Relaxed structures: In0.5625Ga0.4375As/Al0.125Ga0.875As0.375Sb0.625 on InP(001)

Each layer is strained to the substrate's lattice, and an alloy is one quasirandom cell.

A superlattice of the two layers (Al4As31Ga31In13Sb17), relaxed in r2SCAN:
96
Lattice="8.3226 0 0 0 8.3226 0 0 0 35.6939" pbc="T T T"
In 0.004 4.153 0.796
Ga 4.158 4.164 0.796
In 4.185 0.003 0.901
In 8.294 0.001 0.902
As 2.175 4.228 2.245
As 6.152 4.147 2.276
As 2.078 8.239 2.429
As 6.238 0.016 2.507
Ga 2.097 6.174 3.738
Ga 6.225 6.174 3.73
In 2.095 2.134 3.815
Ga 6.221 2.153 3.772
As 4.166 6.143 5.106
As 8.317 6.129 5.081
As 4.279 2.181 5.249
As 8.202 2.191 5.22
Ga 4.199 4.208 6.614
Ga 8.283 4.205 6.609
In 4.201 8.28 6.625
In 8.276 8.28 6.622
As 2.081 4.174 7.909
As 6.24 4.273 8.03
As 2.088 0.009 8.122
As 6.228 8.218 8.243
In 6.223 2.148 9.591
In 2.108 2.161 9.588
In 2.106 6.182 9.586
Ga 6.23 6.179 9.584
As 8.217 6.205 10.992
As 0.003 2.106 11.113
As 4.28 6.122 11.081
As 4.168 2.211 11.206
Ga 4.217 4.211 12.636
In 8.277 4.199 12.642
In 4.204 8.288 12.57
In 8.278 8.276 12.572
As 2.182 4.286 14.019
As 2.08 8.207 14.07
As 6.24 0 14.203
As 6.151 4.169 14.187
In 2.096 2.098 15.459
Ga 2.097 6.232 15.502
Ga 6.226 2.073 15.552
Ga 6.225 6.254 15.552
As 8.255 2.081 16.944
As 0.018 6.238 16.885
As 4.141 6.264 16.92
As 4.229 2.058 16.983
Al 4.169 4.172 18.242
Ga 8.309 4.173 18.266
Ga 0.05 8.308 18.298
Al 4.088 8.311 18.32
As 2.069 0.009 19.733
Sb 2.077 4.148 19.808
Sb 6.238 4.173 19.843
Sb 6.245 8.309 19.838
Ga 2.074 6.366 21.216
Ga 2.074 1.95 21.26
Ga 6.25 2.078 21.394
Ga 6.25 6.242 21.401
Sb 0.043 2.04 22.907
Sb 4.121 2.039 22.9
Sb 0.056 6.277 22.865
Sb 4.108 6.277 22.857
Ga 0.124 4.182 24.395
Ga 4.039 4.182 24.397
Ga 0.006 8.294 24.503
Ga 4.153 8.293 24.503
Sb 6.248 4.186 25.846
As 2.076 4.196 25.869
As 2.076 8.292 25.864
As 6.244 8.275 25.861
Ga 2.075 2.077 27.149
Ga 6.247 1.963 27.241
Ga 2.069 6.256 27.3
Ga 6.252 6.339 27.388
Sb 4.127 2.049 28.733
As 4.127 6.29 28.71
Sb 0.034 2.046 28.755
As 0.031 6.29 28.751
Ga 0.004 4.269 30.15
Al 4.156 4.286 30.113
Al 4.037 8.211 30.241
Ga 0.114 8.228 30.291
Sb 2.087 4.191 31.712
Sb 6.236 4.196 31.702
Sb 6.221 8.289 31.721
As 2.107 8.268 31.761
Ga 2.107 1.987 33.17
Ga 6.223 2.085 33.248
Ga 6.227 6.237 33.302
Ga 2.105 6.31 33.253
Sb 0.024 2.038 34.735
Sb 4.144 2.13 34.831
Sb 0.009 6.277 34.775
Sb 4.163 6.197 34.862
